Relaxed structures from a DFT study of these cases:
- the reaction Sc* + Hhfac(g) → Sc(hfac)* + H* (on O) at a top Sc atom (originally bonded to 5 O) on bare bixbyite Sc2O3(111)
- a top Sc atom (originally bonded to 5 O) carrying 1 hfac (the surface has 1 H on its O atoms) on bare bixbyite Sc2O3(111)

They can include metastable forms and reference structures, such as a clean host or a free molecule. Learned potentials proposed many of the starting structures, and made any amorphous part.

A slab (C5F6H2O74Sc48), relaxed in r2SCAN+rVV10 with the first 34 atoms held:
135
Lattice="13.8763 0 0 6.9381 12.0172 0 0 0 27.5" pbc="T T F"
O 6.898 2.085 6
O 8.621 4.931 6
O 5.295 5.001 6
O 10.243 1.831 6.31
O 3.403 2.231 6.31
O 7.169 7.955 6.31
O 14.059 1.939 6.417
O 8.526 10.889 6.417
O 19.044 11.206 6.417
O 15.714 4.765 6.463
O 10.146 8.044 6.463
O 15.769 11.226 6.463
Sc 6.938 4.006 6.726
Sc 1.949 0.896 6.787
Sc 12.126 1.24 6.786
Sc 6.74 9.881 6.786
Sc 5.207 1.409 6.898
Sc 10.053 3.804 6.898
Sc 5.555 6.804 6.898
Sc 8.414 1.132 7.011
Sc 13.979 3.92 7.026
Sc 3.711 4.165 7.011
Sc 8.689 6.721 7.011
Sc 10.282 9.968 7.026
Sc 17.368 10.146 7.026
O 13.538 6.071 7.293
Sc 15.597 6.64 7.262
Sc 11.828 7.207 7.261
O 15.726 8.689 7.293
O 12.365 9.275 7.293
Sc 14.204 10.188 7.261
O 12.027 3.328 7.557
O 18.856 8.752 7.557
O 10.745 11.954 7.557
O 6.602 0.081 7.739
O 10.504 5.676 7.738
O 3.708 6.263 7.732
O 5.376 3.079 8
O 8.525 3.107 8.001
O 6.919 5.826 8
O 12.212 0.86 8.793
O 1.582 0.998 8.78
O 7.012 10.148 8.789
O 14.216 3.937 9.032
O 10.165 9.758 9.034
O 17.25 10.343 9.044
O 8.817 0.711 9.218
O 3.162 4.026 9.189
O 8.841 7.278 9.201
O 15.417 6.788 9.286
O 12.03 7.296 9.274
O 14.172 9.959 9.283
Sc 12.381 2.891 9.564
Sc 13.553 5.875 9.594
Sc 15.884 8.833 9.644
Sc 19.055 9.287 9.561
Sc 12.178 9.359 9.593
Sc 10.188 11.859 9.556
Sc 6.933 0.004 9.785
Sc 13.871 0.003 9.79
Sc 3.473 6.005 9.763
Sc 10.403 6.004 9.783
Sc 10.625 0.142 10.034
Sc 1.77 2.742 9.979
Sc 8.624 2.651 9.974
Sc 4.939 3.21 9.966
Sc 7.261 6.145 9.961
Sc 8.425 9.121 10.005
O 6.633 2.046 10.314
O 8.773 4.723 10.294
O 5.4 5.245 10.295
O 11.973 4.739 10.365
O 17.658 7.996 10.371
O 11.986 11.29 10.357
O 3.572 1.68 10.506
O 10.635 2.241 10.534
O 6.594 8.087 10.524
O 13.826 1.886 10.748
O 19.249 11.009 10.811
O 8.597 11.145 10.776
O 13.895 6.207 11.556
O 12.276 8.897 11.554
O 15.518 9.041 11.636
O 17.101 5.758 11.82
O 10.301 6.341 11.829
O 14.198 11.921 11.829
O 1.96 3.287 11.985
O 8.772 8.687 12.01
O 17.059 12.01 12.046
O 8.46 2.747 12.248
O 5.091 3.332 12.28
Sc 8.977 4.809 12.315
Sc 5.227 5.375 12.309
O 7.265 5.955 12.287
Sc 6.609 1.817 12.362
Sc 3.447 1.881 12.52
Sc 12.123 5.303 12.545
Sc 17.064 7.779 12.479
Sc 6.825 8.107 12.534
Sc 12.356 10.874 12.533
Sc 10.507 2.062 12.556
Sc 15.245 5.214 12.661
Sc 10.752 8.203 12.669
Sc 14.12 2.172 12.751
Sc 13.868 8.03 12.825
Sc 8.684 10.781 12.778
Sc 15.512 10.757 12.842
Sc 18.918 11.234 12.855
O 12.335 1.212 13.007
O 1.784 0.818 13.114
O 5.005 0.771 13.05
O 10.674 3.983 13.089
O 5.071 7.275 13.091
O 6.745 10.087 13.156
O 13.652 4.083 13.26
O 10.552 10.172 13.257
O 17.402 9.707 13.461
O 15.512 7.018 13.553
O 12.196 7.09 13.558
O 13.837 9.918 13.579
H 17.609 9.593 14.396
O 8.544 0.3 14.484
F 6.794 2.246 14.709
C 8.987 1.315 15.058
O 18.379 11.617 15.051
F 8.348 3.647 15.279
C 11.388 0.768 15.465
F 13.775 0.941 15.492
C 10.286 1.648 15.455
C 7.93 2.381 15.454
H 10.433 2.63 15.88
C 12.666 1.296 16.165
F 12.687 2.626 16.3
F 7.567 2.242 16.725
F 12.747 0.751 17.389

A slab (C5F6H2O74Sc48), relaxed in r2SCAN+rVV10 with the first 34 atoms held:
135
Lattice="13.8763 0 0 6.9381 12.0172 0 0 0 27.5" pbc="T T F"
O 6.898 2.085 6
O 8.621 4.931 6
O 5.295 5.001 6
O 10.243 1.831 6.31
O 3.403 2.231 6.31
O 7.169 7.955 6.31
O 14.059 1.939 6.417
O 8.526 10.889 6.417
O 19.044 11.206 6.417
O 15.714 4.765 6.463
O 10.146 8.044 6.463
O 15.769 11.226 6.463
Sc 6.938 4.006 6.726
Sc 1.949 0.896 6.787
Sc 12.126 1.24 6.786
Sc 6.74 9.881 6.786
Sc 5.207 1.409 6.898
Sc 10.053 3.804 6.898
Sc 5.555 6.804 6.898
Sc 8.414 1.132 7.011
Sc 13.979 3.92 7.026
Sc 3.711 4.165 7.011
Sc 8.689 6.721 7.011
Sc 10.282 9.968 7.026
Sc 17.368 10.146 7.026
O 13.538 6.071 7.293
Sc 15.597 6.64 7.262
Sc 11.828 7.207 7.261
O 15.726 8.689 7.293
O 12.365 9.275 7.293
Sc 14.204 10.188 7.261
O 12.027 3.328 7.557
O 18.856 8.752 7.557
O 10.745 11.954 7.557
O 6.6 0.077 7.745
O 10.51 5.681 7.736
O 3.707 6.261 7.741
O 5.369 3.082 7.997
O 8.525 3.105 7.996
O 6.917 5.827 7.999
O 12.216 0.864 8.791
O 1.582 0.992 8.78
O 7.014 10.149 8.787
O 14.215 3.937 9.034
O 10.17 9.758 9.033
O 17.243 10.342 9.046
O 8.818 0.71 9.22
O 3.155 4.02 9.194
O 8.842 7.285 9.195
O 15.418 6.773 9.275
O 12.046 7.301 9.275
O 14.179 9.956 9.281
Sc 12.358 2.882 9.578
Sc 13.559 5.866 9.588
Sc 15.887 8.809 9.59
Sc 19.058 9.305 9.564
Sc 12.179 9.366 9.575
Sc 10.189 11.856 9.557
Sc 6.947 0.009 9.796
Sc 3.466 5.989 9.771
Sc 10.406 6.013 9.779
Sc 20.795 12.016 9.799
Sc 1.759 2.724 9.965
Sc 8.647 2.653 9.987
Sc 4.934 3.2 9.961
Sc 7.263 6.146 9.957
Sc 8.422 9.122 10
Sc 10.627 0.166 10.06
O 6.618 2.033 10.298
O 8.788 4.739 10.261
O 5.391 5.239 10.295
O 11.988 4.753 10.379
O 17.669 7.993 10.361
O 11.993 11.283 10.37
O 3.568 1.671 10.51
O 6.597 8.092 10.524
O 10.639 2.24 10.558
O 13.821 1.883 10.745
O 19.244 11.014 10.804
O 8.602 11.146 10.777
O 13.953 6.187 11.576
O 12.263 8.89 11.55
O 15.425 8.885 11.57
O 17.079 5.777 11.848
O 10.311 6.347 11.82
O 14.211 11.927 11.863
O 10.067 0.017 12.042
O 1.953 3.273 11.975
O 8.784 8.681 12.003
O 8.425 2.794 12.168
Sc 6.615 1.836 12.339
O 5.072 3.324 12.281
Sc 8.982 4.795 12.287
Sc 5.235 5.363 12.304
O 7.27 5.942 12.265
Sc 17.178 7.869 12.428
Sc 3.446 1.861 12.522
Sc 12.106 5.28 12.543
Sc 6.841 8.103 12.535
Sc 12.376 10.887 12.536
Sc 15.25 5.113 12.626
Sc 10.478 2.014 12.693
Sc 13.784 8.046 12.721
Sc 10.728 8.203 12.673
Sc 15.606 10.599 12.704
Sc 14.068 2.12 12.754
Sc 8.681 10.779 12.778
Sc 18.87 11.149 12.887
O 12.327 1.168 13.023
O 1.769 0.815 13.134
O 5.007 0.769 13.06
O 10.669 3.989 13.085
O 5.101 7.244 13.086
O 6.768 10.069 13.141
O 17.405 9.698 13.186
O 13.658 4.062 13.266
O 10.563 10.172 13.256
O 12.197 7.087 13.547
O 13.88 9.878 13.551
O 15.517 7.002 13.716
O 9.559 1.538 14.593
F 6.989 2.155 14.69
H 15.587 7.191 14.657
O 18.381 11.429 15.074
C 8.831 0.705 15.171
C 17.361 10.877 15.495
C 16.04 11.397 15.508
C 7.474 1.273 15.641
F 6.53 0.367 15.844
F 18.656 8.901 15.853
F 16.503 8.68 16.009
H 15.256 10.811 15.967
C 17.545 9.521 16.221
F 7.629 1.994 16.751
F 17.605 9.736 17.549

A slab (C5F6H2O74Sc48), relaxed in r2SCAN+rVV10 with the first 34 atoms held:
135
Lattice="13.8763 0 0 6.9381 12.0172 0 0 0 27.5" pbc="T T F"
O 6.898 2.085 6
O 8.621 4.931 6
O 5.295 5.001 6
O 10.243 1.831 6.31
O 3.403 2.231 6.31
O 7.169 7.955 6.31
O 14.059 1.939 6.417
O 8.526 10.889 6.417
O 19.044 11.206 6.417
O 15.714 4.765 6.463
O 10.146 8.044 6.463
O 15.769 11.226 6.463
Sc 6.938 4.006 6.726
Sc 1.949 0.896 6.787
Sc 12.126 1.24 6.786
Sc 6.74 9.881 6.786
Sc 5.207 1.409 6.898
Sc 10.053 3.804 6.898
Sc 5.555 6.804 6.898
Sc 8.414 1.132 7.011
Sc 13.979 3.92 7.026
Sc 3.711 4.165 7.011
Sc 8.689 6.721 7.011
Sc 10.282 9.968 7.026
Sc 17.368 10.146 7.026
O 13.538 6.071 7.293
Sc 15.597 6.64 7.262
Sc 11.828 7.207 7.261
O 15.726 8.689 7.293
O 12.365 9.275 7.293
Sc 14.204 10.188 7.261
O 12.027 3.328 7.557
O 18.856 8.752 7.557
O 10.745 11.954 7.557
O 6.593 0.075 7.737
O 10.51 5.679 7.741
O 3.707 6.258 7.749
O 5.368 3.081 8.004
O 8.52 3.114 7.992
O 6.917 5.828 8.002
O 12.237 0.871 8.781
O 1.586 0.998 8.783
O 7.025 10.143 8.783
O 14.212 3.937 9.037
O 10.171 9.757 9.033
O 17.244 10.334 9.035
O 8.807 0.719 9.189
O 3.152 4.023 9.207
O 8.845 7.281 9.201
O 15.416 6.78 9.282
O 12.045 7.3 9.28
O 14.176 9.957 9.28
Sc 12.361 2.887 9.576
Sc 13.561 5.87 9.598
Sc 15.883 8.817 9.613
Sc 19.065 9.299 9.565
Sc 12.179 9.367 9.577
Sc 10.19 11.858 9.557
Sc 6.941 0.01 9.79
Sc 3.462 5.997 9.782
Sc 10.406 6.009 9.785
Sc 20.802 12.009 9.8
Sc 10.633 0.154 9.987
Sc 1.757 2.726 9.973
Sc 8.627 2.657 9.972
Sc 4.933 3.201 9.972
Sc 7.261 6.144 9.961
Sc 8.427 9.12 10.001
O 6.614 2.034 10.313
O 8.786 4.738 10.268
O 5.386 5.242 10.306
O 11.99 4.752 10.39
O 17.668 8.002 10.377
O 11.988 11.283 10.367
O 3.564 1.672 10.521
O 10.623 2.244 10.535
O 6.601 8.087 10.526
O 13.809 1.88 10.756
O 19.266 11.002 10.788
O 8.607 11.144 10.779
O 13.953 6.19 11.587
O 12.273 8.896 11.557
O 15.435 8.919 11.595
O 10.314 6.332 11.839
O 14.2 11.925 11.836
O 17.073 5.793 11.866
O 17.036 11.987 11.901
O 1.944 3.275 11.984
O 8.788 8.678 12.006
O 8.416 2.798 12.17
O 5.074 3.325 12.298
Sc 8.981 4.791 12.297
Sc 5.228 5.368 12.315
O 7.269 5.94 12.275
Sc 6.628 1.813 12.364
Sc 3.441 1.866 12.53
Sc 17.176 7.904 12.452
Sc 6.844 8.103 12.537
Sc 12.382 10.892 12.539
Sc 10.419 1.959 12.61
Sc 15.248 5.118 12.635
Sc 12.101 5.266 12.558
Sc 13.798 8.073 12.73
Sc 10.736 8.203 12.677
Sc 15.626 10.682 12.745
Sc 14.043 2.116 12.761
Sc 8.68 10.779 12.778
Sc 18.846 11.135 12.88
O 1.752 0.818 13.137
O 5.006 0.77 13.073
O 12.275 1.173 13.052
O 10.662 3.934 13.088
O 5.102 7.258 13.096
O 6.762 10.071 13.14
O 17.394 9.733 13.227
O 13.655 4.06 13.284
O 10.563 10.172 13.257
O 12.206 7.088 13.55
O 13.893 9.908 13.567
O 15.517 7.014 13.739
O 9.115 0.814 14.145
H 15.542 7.183 14.685
F 6.891 1.986 14.9
O 18.399 11.487 15.077
C 9.061 1.117 15.379
F 8.436 3.403 15.45
C 7.982 2.161 15.708
C 17.961 11.881 16.154
C 9.88 0.682 16.394
F 7.548 2.133 16.962
F 20.016 11.192 17.137
H 9.679 0.999 17.405
C 18.73 11.405 17.409
F 18.197 10.246 17.842
F 11.721 0.268 18.422

A slab (C5F6H2O74Sc48), relaxed in r2SCAN+rVV10 with the first 34 atoms held:
135
Lattice="13.8763 0 0 6.9381 12.0172 0 0 0 27.5" pbc="T T F"
O 6.898 2.085 6
O 8.621 4.931 6
O 5.295 5.001 6
O 10.243 1.831 6.31
O 3.403 2.231 6.31
O 7.169 7.955 6.31
O 14.059 1.939 6.417
O 8.526 10.889 6.417
O 19.044 11.206 6.417
O 15.714 4.765 6.463
O 10.146 8.044 6.463
O 15.769 11.226 6.463
Sc 6.938 4.006 6.726
Sc 1.949 0.896 6.787
Sc 12.126 1.24 6.786
Sc 6.74 9.881 6.786
Sc 5.207 1.409 6.898
Sc 10.053 3.804 6.898
Sc 5.555 6.804 6.898
Sc 8.414 1.132 7.011
Sc 13.979 3.92 7.026
Sc 3.711 4.165 7.011
Sc 8.689 6.721 7.011
Sc 10.282 9.968 7.026
Sc 17.368 10.146 7.026
O 13.538 6.071 7.293
Sc 15.597 6.64 7.262
Sc 11.828 7.207 7.261
O 15.726 8.689 7.293
O 12.365 9.275 7.293
Sc 14.204 10.188 7.261
O 12.027 3.328 7.557
O 18.856 8.752 7.557
O 10.745 11.954 7.557
O 6.604 0.084 7.745
O 10.508 5.678 7.732
O 3.709 6.259 7.733
O 5.374 3.081 7.996
O 8.523 3.107 7.994
O 6.92 5.826 7.995
O 12.216 0.866 8.8
O 1.575 1.001 8.789
O 7.012 10.153 8.792
O 14.208 3.918 9.04
O 10.173 9.762 9.039
O 17.25 10.348 9.048
O 8.826 0.716 9.22
O 3.156 4.013 9.187
O 8.841 7.288 9.19
O 15.418 6.766 9.276
O 12.039 7.3 9.273
O 14.18 9.963 9.276
Sc 12.359 2.889 9.576
Sc 13.553 5.867 9.594
Sc 15.889 8.805 9.603
Sc 19.048 9.288 9.567
Sc 12.189 9.361 9.599
Sc 10.197 11.855 9.559
Sc 6.949 0.005 9.792
Sc 3.476 6.001 9.769
Sc 10.408 6.017 9.771
Sc 20.804 12.008 9.798
Sc 1.772 2.736 9.969
Sc 8.633 2.66 9.965
Sc 4.939 3.205 9.957
Sc 7.261 6.15 9.951
Sc 8.428 9.122 10.007
Sc 10.631 0.162 10.055
O 6.629 2.04 10.298
O 8.786 4.741 10.263
O 5.406 5.233 10.285
O 11.968 4.742 10.359
O 17.661 7.988 10.355
O 12.002 11.292 10.368
O 3.576 1.673 10.509
O 6.601 8.09 10.524
O 10.631 2.239 10.57
O 13.785 1.866 10.804
O 19.247 11.017 10.82
O 8.604 11.153 10.784
O 13.891 6.189 11.557
O 12.287 8.9 11.563
O 15.431 8.937 11.563
O 17.111 5.737 11.814
O 10.317 6.353 11.815
O 14.238 11.939 11.854
O 1.969 3.274 11.983
O 8.792 8.687 12.005
O 10.123 0.033 12.067
O 8.432 2.797 12.182
Sc 6.609 1.827 12.341
O 5.088 3.316 12.281
Sc 8.991 4.841 12.28
Sc 5.229 5.366 12.302
O 7.277 5.95 12.263
Sc 3.473 1.866 12.522
Sc 12.126 5.296 12.544
Sc 17.096 7.807 12.509
Sc 6.839 8.083 12.537
Sc 12.398 10.869 12.542
Sc 10.336 2.069 12.647
Sc 14.198 2.214 12.736
Sc 15.265 5.23 12.658
Sc 10.761 8.209 12.671
Sc 15.602 10.602 12.702
Sc 13.872 8.006 12.829
Sc 8.695 10.771 12.78
Sc 18.842 11.026 12.871
O 5.027 0.763 13.061
O 10.666 3.988 13.078
O 5.099 7.236 13.081
O 6.769 10.058 13.144
O 1.794 0.826 13.151
O 17.412 9.694 13.211
O 12.356 1.207 13.272
O 13.672 4.081 13.273
O 10.573 10.18 13.259
O 15.515 7.009 13.553
O 12.193 7.079 13.562
O 13.904 9.915 13.571
H 12.211 1.174 14.231
O 9.666 1.523 14.623
F 7.07 2.092 14.679
O 18.484 11.439 15.079
C 8.937 0.697 15.221
C 17.472 10.875 15.525
C 16.158 11.403 15.587
C 7.576 1.267 15.669
F 18.805 8.924 15.827
F 6.65 0.36 15.928
F 16.66 8.672 16.009
H 15.383 10.812 16.053
C 17.679 9.509 16.219
F 7.73 2.048 16.737
F 17.766 9.722 17.552
